Relaxed structures: Pn-3m Cu2O(111) on Immm Na2PtO2(011)

2 cells of Cu2O(111) on 4 of Na2PtO2(011), with [10-1] along [100]; the film is strained by +4.6% and +0.1% in the plane and −4.0% along its normal. The learned potential PET-MAD placed the film on the substrate, for up to three pairs of terminations. DFT then relaxed up to 6 Å on each side of the interface, with the rest of the substrate held and the rest of the film rigid, and the same atoms of each slab alone.

The interface (72 Cu, 40 Na, 76 O and 20 Pt atoms), relaxed in r2SCAN+rVV10:
208
Lattice="-6.2719 0 0 0 -10.3944 0 0 0 53.76" pbc="T T F"
Na -4.704 -10.381 6.971
Na -1.568 -10.381 6.971
Na -3.136 -5.184 6.971
Na 0 -5.184 6.971
O -3.138 -8.884 7.593
O -0.002 -8.884 7.593
O -4.705 -3.687 7.593
O -1.57 -3.687 7.593
Pt -4.707 -7.713 8.196
Pt -1.571 -7.713 8.196
Pt -3.139 -2.516 8.196
Pt -0.003 -2.516 8.196
O -3.14 -6.527 8.782
O -0.004 -6.527 8.782
O -4.708 -1.329 8.782
O -1.572 -1.329 8.782
Na -3.143 -10.159 9.544
Na -0.007 -10.159 9.544
Na -4.711 -4.961 9.544
Na -1.575 -4.961 9.544
Na -3.138 -7.19 10.968
Na -0.002 -7.19 10.968
Na -4.705 -1.993 10.968
Na -1.569 -1.993 10.968
O -4.704 -5.64 11.711
O -1.568 -5.64 11.711
O -3.136 -0.443 11.711
O 0 -0.443 11.711
Pt -4.704 -9.646 12.289
Pt -1.568 -9.646 12.289
Pt -3.136 -4.449 12.289
Pt 0 -4.449 12.289
O -3.136 -8.454 12.868
O 0 -8.454 12.868
O -4.704 -3.257 12.868
O -1.568 -3.257 12.868
Na -4.704 -6.92 13.612
Na -1.568 -6.92 13.612
Na -3.136 -1.723 13.612
Na 0 -1.723 13.612
Na -3.136 -9.156 15.05
Na 0 -9.156 15.05
Na -4.704 -3.959 15.05
Na -1.568 -3.959 15.05
O -4.704 -7.622 15.794
O -1.568 -7.622 15.794
O -3.136 -2.425 15.794
O 0 -2.425 15.794
Pt -3.136 -6.43 16.373
Pt 0 -6.43 16.373
Pt -4.704 -1.233 16.373
Pt -1.568 -1.233 16.373
O -4.704 -5.239 16.951
O -1.568 -5.239 16.951
O -3.136 -0.042 16.951
O 0 -0.042 16.951
Na -4.704 -8.902 17.695
Na -1.568 -8.902 17.695
Na -3.136 -3.705 17.695
Na 0 -3.705 17.695
Na -4.704 -5.941 19.133
Na -1.568 -5.941 19.133
Na -3.136 -0.744 19.133
Na 0 -0.744 19.133
O -4.704 -9.604 19.877
O -1.568 -9.604 19.877
O -3.136 -4.407 19.877
O 0 -4.407 19.877
Pt -3.136 -8.412 20.456
Pt 0 -8.412 20.456
Pt -4.704 -3.215 20.456
Pt -1.568 -3.215 20.456
O -4.706 -7.235 21.044
O -1.566 -7.224 21.025
O -6.27 -2.038 21.044
O -3.138 -2.027 21.025
Na -3.143 -5.674 21.735
Na -1.561 -0.477 21.735
Na -6.266 -5.683 21.817
Na -4.71 -0.486 21.817
Na -4.726 -7.977 23.232
Na -1.566 -7.934 23.186
Na -6.258 -2.78 23.232
Na -3.146 -2.738 23.186
O -3.157 -6.294 23.859
O -1.556 -1.097 23.858
O -6.27 -6.407 24.015
O -4.715 -1.21 24.014
Pt -4.71 -5.198 24.599
Pt -1.586 -5.221 24.61
Pt -3.127 -0.025 24.609
Pt -0.003 -0.002 24.598
O -1.586 -9.203 25.121
O -3.127 -4.006 25.122
O -4.684 -9.364 25.492
O -0.028 -4.167 25.493
Na -3.158 -7.639 25.708
Na -1.554 -2.442 25.708
Na -0.097 -7.709 25.812
Na -4.616 -2.511 25.812
Cu -4.423 -9.71 27.367
O -3.585 -6.204 27.377
Cu -0.287 -4.512 27.368
O -1.122 -1.007 27.377
Cu -0.818 -9.663 27.837
Cu -3.889 -4.466 27.836
Cu -5.128 -6.92 28.025
Cu -2.045 -6.876 28.048
Cu -5.851 -1.722 28.026
Cu -2.663 -1.678 28.048
O -0.476 -7.844 28.132
O -4.231 -2.646 28.132
O -4.007 -9.645 29.247
O -0.701 -4.448 29.248
Cu -3.85 -7.928 29.99
Cu -0.63 -7.929 29.977
Cu -5.422 -5.222 29.98
Cu -2.255 -5.206 29.977
Cu -4.078 -2.731 29.977
Cu -0.858 -2.73 29.99
Cu -5.558 -0.025 29.981
Cu -2.454 -0.009 29.976
O -3.83 -6.107 30.494
O -0.878 -0.909 30.494
O -0.788 -7.935 31.805
O -3.922 -2.738 31.805
Cu -5.489 -8.764 32.298
Cu -2.355 -8.766 32.301
Cu -3.922 -6.168 32.299
Cu -0.787 -6.167 32.299
Cu -5.491 -3.569 32.301
Cu -2.353 -3.566 32.298
Cu -3.923 -0.97 32.299
Cu -0.786 -0.97 32.299
O -3.923 -9.596 32.816
O -0.787 -4.399 32.816
O -3.923 -6.203 34.132
O -0.787 -1.006 34.132
Cu -3.922 -9.632 34.649
Cu -0.787 -9.632 34.649
Cu -2.353 -7.031 34.648
Cu -3.923 -4.435 34.649
Cu -0.786 -4.435 34.649
Cu -5.489 -1.834 34.648
Cu -5.491 -7.034 34.651
Cu -2.355 -1.837 34.651
O -0.787 -7.864 35.166
O -3.923 -2.667 35.166
O -3.923 -9.668 36.482
O -0.787 -4.47 36.482
Cu -3.923 -7.899 36.999
Cu -0.786 -7.9 36.999
Cu -5.489 -5.299 36.997
Cu -2.355 -5.302 37
Cu -3.922 -2.703 36.999
Cu -0.787 -2.702 36.999
Cu -5.491 -0.104 37
Cu -2.353 -0.102 36.997
O -3.923 -6.131 37.516
O -0.787 -0.934 37.516
O -0.787 -7.935 38.832
O -3.923 -2.738 38.832
Cu -5.489 -8.764 39.347
Cu -3.922 -6.168 39.349
Cu -0.787 -6.167 39.348
Cu -2.353 -3.566 39.347
Cu -3.923 -0.97 39.348
Cu -0.786 -0.97 39.349
Cu -2.355 -8.766 39.35
Cu -5.491 -3.569 39.35
O -3.923 -9.596 39.865
O -0.787 -4.399 39.865
O -3.923 -6.203 41.181
O -0.787 -1.006 41.181
Cu -3.922 -9.632 41.698
Cu -0.787 -9.632 41.698
Cu -5.491 -7.034 41.7
Cu -2.353 -7.031 41.697
Cu -3.923 -4.435 41.698
Cu -0.786 -4.435 41.698
Cu -5.489 -1.834 41.697
Cu -2.355 -1.837 41.7
O -0.787 -7.864 42.215
O -3.923 -2.667 42.215
O -3.909 -9.704 43.503
O -0.774 -4.507 43.503
Cu -2.417 -5.286 43.85
Cu -5.553 -0.089 43.85
Cu -0.57 -8.015 44.05
Cu -3.93 -7.924 43.966
Cu -5.487 -5.36 44.018
Cu -3.706 -2.818 44.05
Cu -0.794 -2.727 43.966
Cu -2.351 -0.163 44.018
O -3.918 -6.172 44.505
O -0.782 -0.974 44.505
O -0.379 -8.193 45.896
O -3.514 -2.995 45.896
Cu -2.762 -6.523 45.989
Cu -5.898 -1.326 45.989
Cu -2.052 -8.942 46.232
Cu -5.188 -3.745 46.232
Cu -5.088 -9.13 46.27
Cu -0.386 -6.379 46.294
Cu -1.952 -3.933 46.27
Cu -3.522 -1.182 46.294
O -3.513 -9.843 46.818
O -0.377 -4.646 46.818

The strained slab of Pn-3m Cu2O(111) alone (72 Cu and 36 O atoms), relaxed in r2SCAN+rVV10:
108
Lattice="-6.2719 0 0 0 -10.3944 0 0 0 33.6" pbc="T T F"
O -4.304 -5.969 6.957
O -0.399 -0.772 6.966
Cu -0.709 -9.466 7.527
Cu -2.845 -6.903 7.54
Cu -5.832 -6.797 7.474
Cu -3.993 -4.271 7.522
Cu -1.858 -1.71 7.544
Cu -5.147 -1.609 7.479
Cu -4.618 -8.845 7.788
O -1.162 -7.681 7.842
Cu -0.083 -3.666 7.797
O -3.542 -2.489 7.843
O -3.747 -9.668 9.266
O -0.966 -4.468 9.278
Cu -0.984 -7.793 9.701
Cu -3.724 -2.598 9.701
Cu -5.702 -5.33 9.845
Cu -2.543 -5.259 9.76
Cu -5.284 -0.129 9.839
Cu -2.169 -0.058 9.755
Cu -3.834 -7.926 9.938
Cu -0.878 -2.723 9.938
O -4.087 -6.122 10.287
O -0.626 -0.918 10.287
O -0.784 -7.931 11.541
O -3.929 -2.733 11.541
Cu -5.49 -8.759 12.093
Cu -2.356 -8.762 12.097
Cu -3.923 -6.164 12.095
Cu -0.788 -6.163 12.095
Cu -5.492 -3.565 12.097
Cu -2.354 -3.562 12.093
Cu -3.924 -0.966 12.095
Cu -0.787 -0.966 12.095
O -3.924 -9.592 12.612
O -0.788 -4.395 12.612
O -3.924 -6.199 13.928
O -0.788 -1.001 13.928
Cu -3.923 -9.628 14.445
Cu -0.788 -9.628 14.445
Cu -5.492 -7.03 14.446
Cu -2.354 -7.027 14.443
Cu -3.924 -4.431 14.445
Cu -0.787 -4.431 14.445
Cu -5.49 -1.83 14.443
Cu -2.356 -1.833 14.446
O -0.788 -7.86 14.962
O -3.924 -2.663 14.962
O -3.924 -9.663 16.278
O -0.788 -4.466 16.278
Cu -3.924 -7.895 16.794
Cu -0.787 -7.896 16.794
Cu -5.49 -5.295 16.793
Cu -2.356 -5.298 16.796
Cu -3.923 -2.699 16.794
Cu -0.788 -2.698 16.794
Cu -5.492 -0.1 16.796
Cu -2.354 -0.098 16.793
O -3.924 -6.127 17.311
O -0.788 -0.93 17.311
O -0.788 -7.931 18.627
O -3.924 -2.734 18.627
Cu -5.49 -8.759 19.142
Cu -2.356 -8.762 19.146
Cu -3.923 -6.164 19.144
Cu -0.788 -6.163 19.144
Cu -5.492 -3.565 19.146
Cu -2.354 -3.562 19.142
Cu -3.924 -0.966 19.144
Cu -0.787 -0.966 19.144
O -3.924 -9.592 19.661
O -0.788 -4.395 19.661
O -3.924 -6.199 20.977
O -0.788 -1.001 20.977
Cu -3.923 -9.628 21.494
Cu -0.788 -9.628 21.494
Cu -5.492 -7.03 21.495
Cu -2.354 -7.027 21.492
Cu -3.924 -4.431 21.494
Cu -0.787 -4.431 21.494
Cu -5.49 -1.83 21.492
Cu -2.356 -1.833 21.495
O -0.788 -7.86 22.011
O -3.924 -2.663 22.011
O -3.911 -9.7 23.299
O -0.775 -4.503 23.299
Cu -2.418 -5.282 23.645
Cu -5.554 -0.085 23.645
Cu -0.571 -8.011 23.846
Cu -3.932 -7.92 23.762
Cu -5.489 -5.356 23.814
Cu -3.707 -2.814 23.846
Cu -0.796 -2.723 23.762
Cu -2.353 -0.159 23.814
O -3.92 -6.167 24.3
O -0.784 -0.97 24.3
O -0.38 -8.188 25.692
O -3.516 -2.991 25.692
Cu -2.763 -6.519 25.784
Cu -5.899 -1.322 25.784
Cu -2.053 -8.938 26.027
Cu -5.189 -3.74 26.027
Cu -5.09 -9.126 26.066
Cu -0.387 -6.375 26.09
Cu -1.954 -3.929 26.066
Cu -3.523 -1.178 26.09
O -3.514 -9.839 26.613
O -0.378 -4.642 26.613
